Relaxed crystal structures

Cr3Si4 (I4/mmm), relaxed in PBEsol:
{"group": "I4/mmm", "cell": {"a": 3.016, "c": 17.794}, "sites": [["Cr", "2a", 0, 0, 0], ["Cr", "4e", 0, 0, 0.2909], ["Si", "4e", 0, 0, 0.1454], ["Si", "4e", 0, 0, 0.4311]]}
